Relaxed surfaces of CuNi3Pt8 (P-3m1)

Miller indices refer to the conventional cell with roughly a = 2.7 Å, c = 26.3 Å. A slab's termination, or an adsorbate's site, needn't be the most stable one. Unless it was free, the lattice is the bulk crystal's, which may come from another functional.

A (0001) slab (CuNi3Pt8, net moment 1.8 μB), relaxed in r2SCAN with the first 6 atoms held:
12
Lattice="2.7324 0 0 -1.3662 2.3663 0 0 0 38.0608" pbc="T T F"
Pt 1.366 0.789 5.859
Cu 0 0 7.956
Pt 0 1.578 10.06
Pt 1.366 0.789 12.479
Ni 0 0 14.524
Pt 0 1.578 16.592
Pt 1.366 0.789 19.029
Ni 0 0 21.081
Pt 0 1.578 23.137
Pt 1.366 0.789 25.57
Ni 0 0 27.616
Pt 0 1.578 29.652

A (0001) slab with F added as an adsorbate (Cu7FNi21Pt56, net moment 12.5 μB), relaxed in r2SCAN with the first 42 atoms held:
85
Lattice="-1.3662 7.0989 0 -6.8309 2.3663 0 0 0 38.0608" pbc="T T F"
Pt -1.366 0.789 5.859
Pt -5.465 3.155 5.859
Pt -2.732 3.155 5.859
Pt -6.831 5.521 5.859
Pt -4.099 5.521 5.859
Pt -1.366 5.521 5.859
Pt -5.465 7.888 5.859
Cu 0 0 7.956
Cu -4.099 2.366 7.956
Cu -1.366 2.366 7.956
Cu -5.465 4.733 7.956
Cu -2.732 4.733 7.956
Cu -6.831 7.099 7.956
Cu -4.099 7.099 7.956
Pt -2.732 1.578 10.06
Pt -6.831 3.944 10.06
Pt -4.099 3.944 10.06
Pt -1.366 3.944 10.06
Pt -5.465 6.31 10.06
Pt -2.732 6.31 10.06
Pt -6.831 8.676 10.06
Pt -1.366 0.789 12.479
Pt -5.465 3.155 12.479
Pt -2.732 3.155 12.479
Pt -6.831 5.521 12.479
Pt -4.099 5.521 12.479
Pt -1.366 5.521 12.479
Pt -5.465 7.888 12.479
Ni 0 0 14.524
Ni -4.099 2.366 14.524
Ni -1.366 2.366 14.524
Ni -5.465 4.733 14.524
Ni -2.732 4.733 14.524
Ni -6.831 7.099 14.524
Ni -4.099 7.099 14.524
Pt -2.732 1.578 16.592
Pt -6.831 3.944 16.592
Pt -4.099 3.944 16.592
Pt -1.366 3.944 16.592
Pt -5.465 6.31 16.592
Pt -2.732 6.31 16.592
Pt -6.831 8.676 16.592
Pt -1.364 0.787 19.034
Pt -5.462 3.153 19.034
Pt -2.73 3.154 19.033
Pt -6.828 5.52 19.034
Pt -4.096 5.52 19.033
Pt -1.364 5.519 19.033
Pt -5.462 7.886 19.034
Ni -6.827 2.365 21.086
Ni -4.095 2.364 21.088
Ni -1.363 2.363 21.086
Ni -5.463 4.731 21.086
Ni -2.729 4.73 21.09
Ni -6.828 7.097 21.088
Ni -4.096 7.096 21.088
Pt -2.729 1.576 23.145
Pt -6.827 3.941 23.143
Pt -4.095 3.942 23.145
Pt -1.363 3.94 23.145
Pt -5.46 6.307 23.145
Pt -2.727 6.308 23.145
Pt -6.828 8.673 23.145
Pt -1.362 0.783 25.575
Pt -5.457 3.151 25.574
Pt -2.723 3.152 25.591
Pt -6.826 5.52 25.575
Pt -4.094 5.514 25.591
Pt -1.362 5.52 25.591
Pt -5.459 7.884 25.585
Ni -1.316 2.337 27.64
Ni -6.825 2.412 27.64
Ni -4.093 2.364 27.631
Ni -5.502 4.704 27.64
Ni -2.726 4.728 27.64
Ni -6.826 7.094 27.631
Ni -4.091 7.094 27.631
Pt -2.732 1.574 29.662
Pt -6.824 3.939 29.713
Pt -4.087 3.94 29.664
Pt -1.363 3.943 29.664
Pt -5.454 6.311 29.662
Pt -2.727 6.3 29.664
Pt -6.821 8.666 29.662
F -6.831 3.943 31.731

A (0001) slab with F added as an adsorbate (Cu7FNi21Pt56, net moment 12.7 μB), relaxed in r2SCAN with the first 42 atoms held:
85
Lattice="-1.3662 7.0989 0 -6.8309 2.3663 0 0 0 38.0608" pbc="T T F"
Pt -1.366 0.789 5.859
Pt -5.465 3.155 5.859
Pt -2.732 3.155 5.859
Pt -6.831 5.521 5.859
Pt -4.099 5.521 5.859
Pt -1.366 5.521 5.859
Pt -5.465 7.888 5.859
Cu 0 0 7.956
Cu -4.099 2.366 7.956
Cu -1.366 2.366 7.956
Cu -5.465 4.733 7.956
Cu -2.732 4.733 7.956
Cu -6.831 7.099 7.956
Cu -4.099 7.099 7.956
Pt -2.732 1.578 10.06
Pt -6.831 3.944 10.06
Pt -4.099 3.944 10.06
Pt -1.366 3.944 10.06
Pt -5.465 6.31 10.06
Pt -2.732 6.31 10.06
Pt -6.831 8.676 10.06
Pt -1.366 0.789 12.479
Pt -5.465 3.155 12.479
Pt -2.732 3.155 12.479
Pt -6.831 5.521 12.479
Pt -4.099 5.521 12.479
Pt -1.366 5.521 12.479
Pt -5.465 7.888 12.479
Ni 0 0 14.524
Ni -4.099 2.366 14.524
Ni -1.366 2.366 14.524
Ni -5.465 4.733 14.524
Ni -2.732 4.733 14.524
Ni -6.831 7.099 14.524
Ni -4.099 7.099 14.524
Pt -2.732 1.578 16.592
Pt -6.831 3.944 16.592
Pt -4.099 3.944 16.592
Pt -1.366 3.944 16.592
Pt -5.465 6.31 16.592
Pt -2.732 6.31 16.592
Pt -6.831 8.676 16.592
Pt -1.367 0.785 19.038
Pt -5.466 3.152 19.038
Pt -2.733 3.152 19.038
Pt -6.832 5.518 19.038
Pt -4.099 5.518 19.038
Pt -1.367 5.518 19.038
Pt -5.466 7.884 19.038
Ni -4.1 2.361 21.092
Ni -1.368 2.362 21.093
Ni -5.466 4.729 21.093
Ni -2.734 4.728 21.093
Ni -6.831 7.094 21.092
Ni -4.101 7.095 21.092
Ni -1.367 7.094 21.092
Pt -2.734 6.305 23.149
Pt -6.833 8.671 23.15
Pt -2.733 1.573 23.15
Pt -6.832 3.939 23.151
Pt -4.1 3.938 23.15
Pt -1.367 3.938 23.15
Pt -5.466 6.304 23.152
Pt -1.363 0.779 25.594
Pt -5.467 3.148 25.594
Pt -2.734 3.145 25.594
Pt -6.837 5.512 25.603
Pt -4.102 5.515 25.598
Pt -1.37 5.512 25.587
Pt -5.466 7.877 25.589
Ni -4.102 2.349 27.638
Ni -5.474 4.729 27.649
Ni -2.733 4.724 27.642
Ni -6.848 7.111 27.644
Ni -4.084 7.114 27.645
Ni -1.396 2.325 27.67
Ni -8.166 9.428 27.666
Pt -2.742 1.574 29.699
Pt -6.836 3.935 29.681
Pt -4.101 3.947 29.663
Pt -1.368 3.934 29.675
Pt -5.466 6.291 29.657
Pt -2.732 6.298 29.678
Pt -6.825 8.671 29.7
F -4.122 1.435 31.539

A (0001) slab with F added as an adsorbate (Cu7FNi21Pt56, net moment 12.8 μB), relaxed in r2SCAN with the first 42 atoms held:
85
Lattice="-1.3662 7.0989 0 -6.8309 2.3663 0 0 0 38.0608" pbc="T T F"
Pt -1.366 0.789 5.859
Pt -5.465 3.155 5.859
Pt -2.732 3.155 5.859
Pt -6.831 5.521 5.859
Pt -4.099 5.521 5.859
Pt -1.366 5.521 5.859
Pt -5.465 7.888 5.859
Cu 0 0 7.956
Cu -4.099 2.366 7.956
Cu -1.366 2.366 7.956
Cu -5.465 4.733 7.956
Cu -2.732 4.733 7.956
Cu -6.831 7.099 7.956
Cu -4.099 7.099 7.956
Pt -2.732 1.578 10.06
Pt -6.831 3.944 10.06
Pt -4.099 3.944 10.06
Pt -1.366 3.944 10.06
Pt -5.465 6.31 10.06
Pt -2.732 6.31 10.06
Pt -6.831 8.676 10.06
Pt -1.366 0.789 12.479
Pt -5.465 3.155 12.479
Pt -2.732 3.155 12.479
Pt -6.831 5.521 12.479
Pt -4.099 5.521 12.479
Pt -1.366 5.521 12.479
Pt -5.465 7.888 12.479
Ni 0 0 14.524
Ni -4.099 2.366 14.524
Ni -1.366 2.366 14.524
Ni -5.465 4.733 14.524
Ni -2.732 4.733 14.524
Ni -6.831 7.099 14.524
Ni -4.099 7.099 14.524
Pt -2.732 1.578 16.592
Pt -6.831 3.944 16.592
Pt -4.099 3.944 16.592
Pt -1.366 3.944 16.592
Pt -5.465 6.31 16.592
Pt -2.732 6.31 16.592
Pt -6.831 8.676 16.592
Pt -1.366 0.789 19.035
Pt -5.465 3.155 19.034
Pt -2.732 3.155 19.034
Pt -6.831 5.521 19.035
Pt -4.099 5.521 19.034
Pt -1.366 5.521 19.035
Pt -5.465 7.888 19.035
Ni 0 0.001 21.088
Ni -4.098 2.366 21.089
Ni -1.366 2.366 21.088
Ni -5.465 4.732 21.089
Ni -2.733 4.733 21.089
Ni -6.831 7.099 21.089
Ni -4.098 7.099 21.088
Pt -2.733 1.578 23.146
Pt -6.83 3.944 23.146
Pt -4.099 3.944 23.147
Pt -1.367 3.944 23.145
Pt -5.464 6.31 23.145
Pt -2.732 6.309 23.146
Pt -6.831 8.677 23.145
Pt -1.366 0.789 25.58
Pt -5.461 3.153 25.591
Pt -2.733 3.159 25.591
Pt -6.831 5.521 25.585
Pt -4.102 5.519 25.591
Pt -1.367 5.522 25.585
Pt -5.464 7.888 25.585
Ni -6.83 2.367 27.632
Ni -1.368 2.367 27.632
Ni -6.831 7.099 27.634
Ni -4.098 7.097 27.632
Ni -4.069 2.355 27.657
Ni -5.489 4.713 27.657
Ni -2.737 4.764 27.657
Pt -2.737 1.578 29.672
Pt -6.828 3.947 29.672
Pt -4.099 3.944 29.674
Pt -1.365 3.946 29.665
Pt -5.467 6.31 29.665
Pt -2.731 6.306 29.672
Pt -6.83 8.674 29.665
F -1.366 0.789 31.485
